Relaxed surfaces of MoTa2Si6 (C222)

Miller indices refer to the conventional cell with roughly a = 4.7 Å, b = 8.1 Å, c = 6.5 Å. A slab's termination, or an adsorbate's site, needn't be the most stable one. Unless it was free, the lattice is the bulk crystal's, which may come from another functional.

A (001) slab (2 Mo, 12 Si and 4 Ta atoms), relaxed in r2SCAN with the first 9 atoms held:
18
Lattice="4.7021 0 0 -2.351 4.1215 0 0 0 25.7885" pbc="T T F"
Si 0.018 1.433 6.118
Si 2.333 2.688 6.118
Mo 2.351 0 6.356
Si 3.602 0.645 8.328
Si -1.251 3.477 8.328
Ta 1.176 2.061 8.413
Ta -1.176 2.061 10.537
Si 1.132 0.641 10.564
Si 1.219 3.48 10.564
Mo 2.351 0 12.727
Si -0.006 1.33 12.733
Si 2.357 2.792 12.733
Si 3.587 0.624 14.896
Ta 1.176 2.061 14.924
Si -1.236 3.497 14.896
Ta -1.176 2.061 16.963
Si 1.209 0.656 17.189
Si 1.143 3.466 17.189

A (001) slab with H added as an adsorbate (1 H, 6 Mo, 36 Si and 12 Ta atoms), relaxed in r2SCAN with the first 27 atoms held:
55
Lattice="-7.0531 4.1215 0 -7.0531 -4.1215 0 0 0 25.7885" pbc="T T F"
Si -7.035 -2.688 6.118
Si -9.422 -1.433 6.118
Si -4.72 -1.433 6.118
Si -9.386 1.433 6.118
Si -4.684 1.433 6.118
Si -7.071 2.688 6.118
Mo -11.755 0 6.356
Mo -7.053 0 6.356
Mo -2.351 0 6.356
Si -8.153 -3.477 8.328
Si -8.304 -0.645 8.328
Si -3.602 -0.645 8.328
Si -10.504 0.645 8.328
Si -5.802 0.645 8.328
Si -5.953 3.477 8.328
Ta -5.878 -2.061 8.413
Ta -8.229 2.061 8.413
Ta -3.527 2.061 8.413
Ta -8.229 -2.061 10.537
Ta -3.527 -2.061 10.537
Ta -5.878 2.061 10.537
Si -10.536 -0.641 10.564
Si -5.834 -0.641 10.564
Si -1.132 -0.641 10.564
Si -12.974 0.641 10.564
Si -8.272 0.641 10.564
Si -3.57 0.641 10.564
Si -7.065 -2.801 12.724
Si -9.408 -1.33 12.739
Si -4.689 -1.316 12.734
Mo -11.755 -0.002 12.722
Mo -7.05 0.008 12.72
Mo -2.348 0.001 12.711
Si -9.399 1.336 12.73
Si -7.046 2.786 12.741
Si -4.708 1.333 12.752
Ta -5.878 -2.072 14.883
Si -12.991 -0.62 14.913
Si -8.276 -0.619 14.878
Si -3.586 -0.617 14.898
Si -10.523 0.638 14.872
Si -5.814 0.607 14.945
Si -1.137 0.629 14.875
Ta -8.237 2.068 14.943
Ta -3.518 2.051 14.947
Ta -8.217 -2.064 16.943
Ta -10.579 2.055 16.964
Ta -5.877 2.085 17.007
Si -5.876 -3.376 17.187
Si -5.844 -0.803 17.228
Si -10.565 -0.502 17.152
Si -8.023 0.577 17.152
Si -8.124 3.475 17.202
Si -3.52 1.329 17.606
H -2.215 -1.274 18.201

A (001) slab with H added as an adsorbate (1 H, 6 Mo, 36 Si and 12 Ta atoms), relaxed in r2SCAN with the first 27 atoms held:
55
Lattice="-7.0531 4.1215 0 -7.0531 -4.1215 0 0 0 25.7885" pbc="T T F"
Si -10.612 -0.654 6.105
Si -5.91 -0.654 6.105
Si -1.208 -0.654 6.105
Si -12.899 0.654 6.105
Si -8.196 0.654 6.105
Si -3.494 0.654 6.105
Ta -8.229 -2.061 6.33
Ta -3.527 -2.061 6.33
Ta -5.878 2.061 6.33
Ta -5.878 -2.061 8.37
Si -12.991 -0.626 8.397
Si -8.289 -0.626 8.397
Si -3.587 -0.626 8.397
Si -10.519 0.626 8.397
Si -5.817 0.626 8.397
Si -1.115 0.626 8.397
Ta -8.229 2.061 8.37
Ta -3.527 2.061 8.37
Si -7.053 -2.802 10.564
Si -9.404 -1.319 10.564
Si -4.702 -1.319 10.564
Mo -11.755 0 10.564
Mo -7.053 0 10.564
Mo -2.351 0 10.564
Si -9.404 1.319 10.564
Si -4.702 1.319 10.564
Si -7.053 2.802 10.564
Ta -8.233 -2.065 12.747
Si -10.541 -0.625 12.729
Si -1.135 -0.626 12.721
Si -8.269 0.619 12.727
Si -3.571 0.624 12.718
Ta -10.576 2.059 12.749
Si -5.849 -0.651 12.758
Si -12.959 0.652 12.757
Ta -5.881 2.063 12.759
Ta -10.56 -2.068 14.871
Si -3.606 -0.648 14.921
Si -10.491 0.644 14.944
Si -5.792 0.648 14.948
Si -1.093 0.622 14.919
Ta -8.212 2.056 14.865
Ta -5.889 -2.062 15.008
Si -12.997 -0.639 14.967
Si -8.313 -0.645 14.956
Mo -11.687 -0.064 16.924
Mo -2.345 -0.016 16.887
Mo -7.093 0.108 16.915
Si -9.394 -1.396 17.143
Si -4.483 -1.441 17.122
Si -9.372 1.358 17.133
Si -4.765 1.422 17.121
Si -7.029 2.773 17.143
Si -7.232 -2.677 17.313
H -6.803 -2.618 18.748

A (001) slab with H added as an adsorbate (1 H, 6 Mo, 36 Si and 12 Ta atoms), relaxed in r2SCAN with the first 27 atoms held:
55
Lattice="-7.0531 4.1215 0 -7.0531 -4.1215 0 0 0 25.7885" pbc="T T F"
Si -10.612 -0.654 6.105
Si -5.91 -0.654 6.105
Si -1.208 -0.654 6.105
Si -12.899 0.654 6.105
Si -8.196 0.654 6.105
Si -3.494 0.654 6.105
Ta -8.229 -2.061 6.33
Ta -3.527 -2.061 6.33
Ta -5.878 2.061 6.33
Ta -5.878 -2.061 8.37
Si -12.991 -0.626 8.397
Si -8.289 -0.626 8.397
Si -3.587 -0.626 8.397
Si -10.519 0.626 8.397
Si -5.817 0.626 8.397
Si -1.115 0.626 8.397
Ta -8.229 2.061 8.37
Ta -3.527 2.061 8.37
Si -7.053 -2.802 10.564
Si -9.404 -1.319 10.564
Si -4.702 -1.319 10.564
Mo -11.755 0 10.564
Mo -7.053 0 10.564
Mo -2.351 0 10.564
Si -9.404 1.319 10.564
Si -4.702 1.319 10.564
Si -7.053 2.802 10.564
Si -10.54 -0.621 12.734
Si -5.842 -0.636 12.742
Si -1.127 -0.622 12.718
Si -12.968 0.638 12.744
Si -8.269 0.621 12.727
Si -3.569 0.628 12.725
Ta -8.231 -2.056 12.753
Ta -10.577 2.061 12.755
Ta -5.878 2.061 12.756
Ta -5.875 -2.064 14.929
Si -3.598 -0.639 14.929
Si -1.114 0.639 14.936
Ta -8.223 2.071 14.856
Ta -3.531 2.06 14.868
Si -13.003 -0.643 14.97
Si -8.305 -0.647 14.968
Si -10.493 0.647 14.977
Si -5.8 0.643 14.959
Mo -7.056 0.018 16.941
Mo -2.382 -0.009 16.92
Mo -11.751 0 16.955
Si -7.231 -2.676 17.116
Si -9.476 -1.361 17.186
Si -4.719 -1.309 17.203
Si -9.313 1.442 17.157
Si -4.717 1.448 17.157
Si -7.071 2.739 17.163
H -4.874 -2.617 18.198

A (001) slab (6 Mo, 36 Si and 12 Ta atoms), relaxed in r2SCAN with the first 27 atoms held:
54
Lattice="-7.0531 4.1215 0 -7.0531 -4.1215 0 0 0 25.7885" pbc="T T F"
Si -7.035 -2.688 6.118
Si -9.422 -1.433 6.118
Si -4.72 -1.433 6.118
Si -9.386 1.433 6.118
Si -4.684 1.433 6.118
Si -7.071 2.688 6.118
Mo -11.755 0 6.356
Mo -7.053 0 6.356
Mo -2.351 0 6.356
Si -8.153 -3.477 8.328
Si -8.304 -0.645 8.328
Si -3.602 -0.645 8.328
Si -10.504 0.645 8.328
Si -5.802 0.645 8.328
Si -5.953 3.477 8.328
Ta -5.878 -2.061 8.413
Ta -8.229 2.061 8.413
Ta -3.527 2.061 8.413
Ta -8.229 -2.061 10.537
Ta -3.527 -2.061 10.537
Ta -5.878 2.061 10.537
Si -10.536 -0.641 10.564
Si -5.834 -0.641 10.564
Si -1.132 -0.641 10.564
Si -12.974 0.641 10.564
Si -8.272 0.641 10.564
Si -3.57 0.641 10.564
Si -7.06 -2.793 12.733
Si -9.397 -1.329 12.732
Si -4.695 -1.33 12.733
Mo -11.756 0 12.723
Mo -7.052 0.001 12.723
Mo -2.351 0 12.724
Si -9.411 1.329 12.732
Si -4.708 1.33 12.733
Si -7.046 2.792 12.733
Ta -10.576 -2.062 14.917
Ta -5.879 -2.061 14.918
Si -12.991 -0.627 14.898
Si -8.288 -0.626 14.898
Si -3.587 -0.626 14.901
Si -10.521 0.626 14.896
Si -5.816 0.626 14.9
Si -1.116 0.624 14.901
Ta -8.23 2.061 14.915
Ta -8.226 -2.059 16.967
Ta -10.582 2.058 16.968
Ta -5.875 2.062 16.971
Si -10.626 -0.674 17.186
Si -5.902 -0.684 17.194
Si -1.207 -0.69 17.194
Si -12.899 0.68 17.192
Si -8.181 0.679 17.187
Si -3.499 0.687 17.195

A (131) slab (4 Mo, 24 Si and 8 Ta atoms), relaxed in r2SCAN with the first 18 atoms held:
36
Lattice="8.0425 0 0 -3.9189 7.0519 0 0 0 22.4293" pbc="T T F"
Mo 2.647 0.861 9.724
Si -2.647 5.594 9.68
Si 4.021 3.18 9.768
Si 5.113 0.264 10.084
Si 6.436 2.503 10.117
Ta -0.184 4.897 10.091
Si 0.181 0.709 10.404
Si 1.606 3.064 10.52
Ta 2.933 5.425 10.472
Si 4.021 1.638 11.909
Mo 5.396 3.956 11.953
Si -1.272 6.275 11.998
Ta 6.484 0.94 12.32
Si -0.181 3.359 12.313
Si 1.143 5.599 12.346
Si 2.93 3.804 12.634
Ta 1.559 1.469 12.701
Si 4.355 6.159 12.75
Si 2.616 2.445 7.475
Si -2.623 6.992 7.588
Si -1.585 4.098 7.823
Mo 4.026 4.772 7.773
Si -0.137 6.644 7.779
Ta 5.087 1.853 7.932
Si 1.588 4.633 8.158
Si 2.97 7.03 8.165
Ta 0.193 2.275 8.295
Mo 3.983 0.031 14.019
Si 5.377 2.37 14.216
Si -1.233 4.773 14.235
Ta 1.256 4.051 14.494
Si 2.434 6.437 14.63
Si -0.129 1.829 14.678
Ta 4.282 4.58 14.797
Si -2.413 6.885 14.832
Si 3.016 2.167 14.935

A (131) slab (4 Mo, 24 Si and 8 Ta atoms), relaxed in r2SCAN with the first 18 atoms held:
36
Lattice="8.0425 0 0 -3.9189 7.0519 0 0 0 22.4293" pbc="T T F"
Si 2.616 2.445 6.225
Si -2.623 6.992 6.338
Mo 4.026 4.772 6.523
Si -0.137 6.644 6.529
Si -1.585 4.098 6.573
Ta 5.087 1.853 6.682
Si 1.588 4.633 6.908
Si 2.97 7.03 6.915
Ta 0.193 2.275 7.045
Si -2.647 5.594 8.43
Mo 2.647 0.861 8.474
Si 4.021 3.18 8.518
Si 5.113 0.264 8.834
Ta -0.184 4.897 8.841
Si 6.436 2.503 8.867
Si 0.181 0.709 9.154
Ta 2.933 5.425 9.222
Si 1.606 3.064 9.27
Si 4.026 1.617 10.678
Mo 5.394 3.959 10.699
Si -1.274 6.251 10.785
Si 1.161 5.578 11.098
Ta 6.498 0.979 11.155
Si -0.186 3.389 11.162
Ta 1.555 1.475 11.438
Si 2.949 3.788 11.37
Si 4.346 6.167 11.537
Mo 3.992 0.032 12.784
Si 5.373 2.392 12.999
Si -1.228 4.795 13.034
Ta 1.275 4.067 13.261
Si 2.439 6.445 13.402
Si -0.09 1.838 13.469
Ta 4.282 4.588 13.563
Si -2.409 6.909 13.6
Si 3.009 2.17 13.681

A (131) slab (4 Mo, 24 Si and 8 Ta atoms), relaxed in r2SCAN with the first 18 atoms held:
36
Lattice="8.0425 0 0 -3.9189 7.0519 0 0 0 22.4293" pbc="T T F"
Si 3.016 2.167 6.245
Si -2.413 6.885 6.347
Ta 4.282 4.58 6.382
Si -0.129 1.829 6.501
Si 2.434 6.437 6.55
Ta 1.256 4.051 6.685
Si -1.233 4.773 6.944
Si 5.377 2.37 6.964
Mo 3.983 0.031 7.16
Si 4.355 6.159 8.43
Ta 1.559 1.469 8.478
Si 2.93 3.804 8.545
Si 1.143 5.599 8.833
Ta 6.484 0.94 8.859
Si -0.181 3.359 8.866
Mo 5.396 3.956 9.226
Si -1.272 6.275 9.182
Si 4.021 1.638 9.27
Si 1.599 3.056 10.675
Ta 2.914 5.434 10.711
Si 0.151 0.699 10.825
Si 6.415 2.501 11.074
Si 5.12 0.277 11.179
Ta -0.143 4.91 11.203
Mo 2.638 0.854 11.398
Si 4.002 3.173 11.39
Si -2.64 5.579 11.477
Ta 0.191 2.288 12.894
Si 2.978 7.034 13.043
Si 1.626 4.623 13.056
Ta 5.09 1.871 13.266
Si -1.587 4.102 13.385
Mo 4.04 4.771 13.408
Si -0.16 6.683 13.411
Si -2.614 6.999 13.576
Si 2.624 2.425 13.698

A (131) slab with H added as an adsorbate (1 H, 4 Mo, 24 Si and 8 Ta atoms), relaxed in r2SCAN with the first 18 atoms held:
37
Lattice="8.0425 0 0 -3.9189 7.0519 0 0 0 22.4293" pbc="T T F"
Si 2.616 2.445 6.225
Si -2.623 6.992 6.338
Mo 4.026 4.772 6.523
Si -0.137 6.644 6.529
Si -1.585 4.098 6.573
Ta 5.087 1.853 6.682
Si 1.588 4.633 6.908
Si 2.97 7.03 6.915
Ta 0.193 2.275 7.045
Si -2.647 5.594 8.43
Mo 2.647 0.861 8.474
Si 4.021 3.18 8.518
Si 5.113 0.264 8.834
Ta -0.184 4.897 8.841
Si 6.436 2.503 8.867
Si 0.181 0.709 9.154
Ta 2.933 5.425 9.222
Si 1.606 3.064 9.27
Si 4.024 1.622 10.672
Mo 5.392 3.957 10.7
Si -1.265 6.242 10.788
Si 1.17 5.569 11.102
Ta 6.486 0.973 11.152
Si -0.187 3.394 11.168
Ta 1.558 1.47 11.424
Si 2.94 3.771 11.376
Si 4.362 6.179 11.541
Mo 3.994 0.036 12.772
Si 5.363 2.399 12.979
Si -1.225 4.797 13.05
Ta 1.27 4.064 13.265
Si -0.113 1.835 13.434
Si 2.447 6.447 13.402
Si -2.397 6.915 13.577
Si 2.978 2.15 13.683
Ta 4.31 4.596 13.674
H 4.96 4.474 15.338

A (201) slab (4 Mo, 24 Si and 8 Ta atoms), relaxed in r2SCAN:
36
Lattice="8.0676 0 0 3.8566 7.0861 0 0 0 22.3643" pbc="T T F"
Si 7.888 0.659 7.442
Si 6.289 3.064 7.538
Si 4.832 0.973 7.722
Ta 5.06 5.441 7.687
Si 3.19 3.675 7.856
Si 2.325 0.665 7.999
Mo 10.057 5.942 8.045
Si 7.6 5.208 8.088
Ta 8.861 2.892 8.293
Si 5.093 3.723 9.635
Ta 6.503 1.47 9.736
Si 3.615 6.239 9.822
Mo 3.319 1.941 10.02
Si 8.618 6.641 10.028
Si 9.984 4.372 10.104
Ta 6.109 6.051 10.34
Si 7.548 3.795 10.378
Si 0.911 1.312 10.463
Si 10.337 6.913 11.901
Si 4.983 2.271 11.987
Ta 3.689 4.613 12.025
Si 3.311 0.407 12.261
Si 1.972 2.691 12.337
Mo 8.633 5.098 12.345
Si 4.717 6.893 12.542
Ta 7.524 2.078 12.628
Si 6.219 4.392 12.73
Ta 5.148 0.686 14.071
Mo 1.897 1.093 14.319
Si 3.717 2.9 14.276
Si 10.229 5.362 14.365
Si 7.171 6.041 14.509
Si 8.76 3.307 14.642
Ta 4.726 5.243 14.677
Si 6.227 3.027 14.827
Si 7.575 0.473 14.922

A (201) slab with H added as an adsorbate (1 H, 4 Mo, 24 Si and 8 Ta atoms), relaxed in r2SCAN with the first 18 atoms held:
37
Lattice="8.0676 0 0 3.8566 7.0861 0 0 0 22.3643" pbc="T T F"
Si 7.888 0.659 6.192
Si 6.289 3.064 6.288
Ta 5.06 5.441 6.437
Si 4.832 0.973 6.472
Si 3.19 3.675 6.606
Si 2.325 0.665 6.749
Si 7.6 5.208 6.838
Mo 10.057 5.942 6.795
Ta 8.861 2.892 7.043
Si 5.093 3.723 8.385
Ta 6.503 1.47 8.486
Si 3.615 6.239 8.572
Mo 3.319 1.941 8.77
Si 8.618 6.641 8.778
Si 9.984 4.372 8.854
Si 7.548 3.795 9.128
Ta 6.109 6.051 9.09
Si 0.911 1.312 9.213
Si 10.357 6.906 10.647
Si 4.988 2.269 10.733
Ta 3.689 4.599 10.721
Si 3.309 0.403 11.009
Si 1.981 2.686 11.088
Mo 8.636 5.111 11.122
Si 4.718 6.877 11.308
Ta 7.526 2.073 11.371
Si 6.196 4.397 11.496
Ta 5.169 0.684 12.804
Si 3.743 2.915 12.985
Si 10.322 5.342 13.033
Mo 1.911 1.095 13.075
Si 7.179 6.032 13.242
Si 8.769 3.323 13.357
Si 6.245 3.012 13.578
Ta 4.752 5.22 13.626
Si 7.589 0.52 13.666
H 4.337 4.702 15.289

A (201) slab with H added as an adsorbate (1 H, 4 Mo, 24 Si and 8 Ta atoms), relaxed in r2SCAN with the first 18 atoms held:
37
Lattice="8.0676 0 0 3.8566 7.0861 0 0 0 22.3643" pbc="T T F"
Si 7.888 0.659 6.192
Si 6.289 3.064 6.288
Ta 5.06 5.441 6.437
Si 4.832 0.973 6.472
Si 3.19 3.675 6.606
Si 2.325 0.665 6.749
Si 7.6 5.208 6.838
Mo 10.057 5.942 6.795
Ta 8.861 2.892 7.043
Si 5.093 3.723 8.385
Ta 6.503 1.47 8.486
Si 3.615 6.239 8.572
Mo 3.319 1.941 8.77
Si 8.618 6.641 8.778
Si 9.984 4.372 8.854
Si 7.548 3.795 9.128
Ta 6.109 6.051 9.09
Si 0.911 1.312 9.213
Si 5.009 2.269 10.705
Si 10.333 6.919 10.665
Ta 3.671 4.602 10.816
Si 3.323 0.406 11.014
Si 1.968 2.679 11.067
Mo 8.607 5.108 11.051
Si 4.718 6.893 11.297
Ta 7.535 2.089 11.381
Si 6.215 4.399 11.491
Ta 5.168 0.724 12.839
Si 3.746 2.873 13.018
Mo 1.912 1.099 13.064
Si 10.136 5.439 13.121
Si 7.201 6.061 13.251
Si 8.815 3.357 13.376
Ta 4.735 5.235 13.437
Si 6.296 3.061 13.594
Si 7.598 0.537 13.689
H 3.714 3.944 14.356

A (201) slab with H added as an adsorbate (1 H, 4 Mo, 24 Si and 8 Ta atoms), relaxed in r2SCAN with the first 18 atoms held:
37
Lattice="8.0676 0 0 3.8566 7.0861 0 0 0 22.3643" pbc="T T F"
Si 7.888 0.659 6.192
Si 6.289 3.064 6.288
Ta 5.06 5.441 6.437
Si 4.832 0.973 6.472
Si 3.19 3.675 6.606
Si 2.325 0.665 6.749
Si 7.6 5.208 6.838
Mo 10.057 5.942 6.795
Ta 8.861 2.892 7.043
Si 5.093 3.723 8.385
Ta 6.503 1.47 8.486
Si 3.615 6.239 8.572
Mo 3.319 1.941 8.77
Si 8.618 6.641 8.778
Si 9.984 4.372 8.854
Si 7.548 3.795 9.128
Ta 6.109 6.051 9.09
Si 0.911 1.312 9.213
Si 10.339 6.913 10.649
Si 4.989 2.273 10.734
Ta 3.692 4.601 10.749
Si 3.311 0.421 11.018
Si 1.969 2.695 11.091
Mo 8.632 5.11 11.118
Si 4.715 6.876 11.291
Ta 7.527 2.065 11.389
Si 6.205 4.376 11.467
Ta 5.155 0.655 12.855
Si 3.712 2.894 13.01
Mo 1.876 1.096 13.061
Si 10.298 5.328 13.053
Si 7.138 6.024 13.227
Si 8.734 3.33 13.4
Ta 4.741 5.23 13.427
Si 6.214 3.021 13.576
Si 7.592 0.46 13.691
H 8.513 6.463 14.186
